Relaxed crystal structures

ScGeO (P4/nmm), relaxed in r2SCAN:
{"group": "P4/nmm", "origin": 2, "cell": {"a": 3.71, "c": 6.811}, "sites": [["Sc", "2c", 0.25, 0.25, 0.3596], ["Ge", "2a", 0.75, 0.25, 0], ["O", "2b", 0.75, 0.25, 0.5]]}

ScVGe (I4/mmm), no spin, relaxed in r2SCAN:
{"group": "I4/mmm", "cell": {"a": 3.754, "c": 14.504}, "sites": [["Sc", "4e", 0, 0, 0.1727], ["V", "4c", 0, 0.5, 0], ["Ge", "4e", 0, 0, 0.3729]]}

ScGe (Fm-3m), no spin, relaxed in r2SCAN:
{"group": "Fm-3m", "cell": {"a": 5.519}, "sites": [["Sc", "4a", 0, 0, 0], ["Ge", "4b", 0.5, 0.5, 0.5]]}
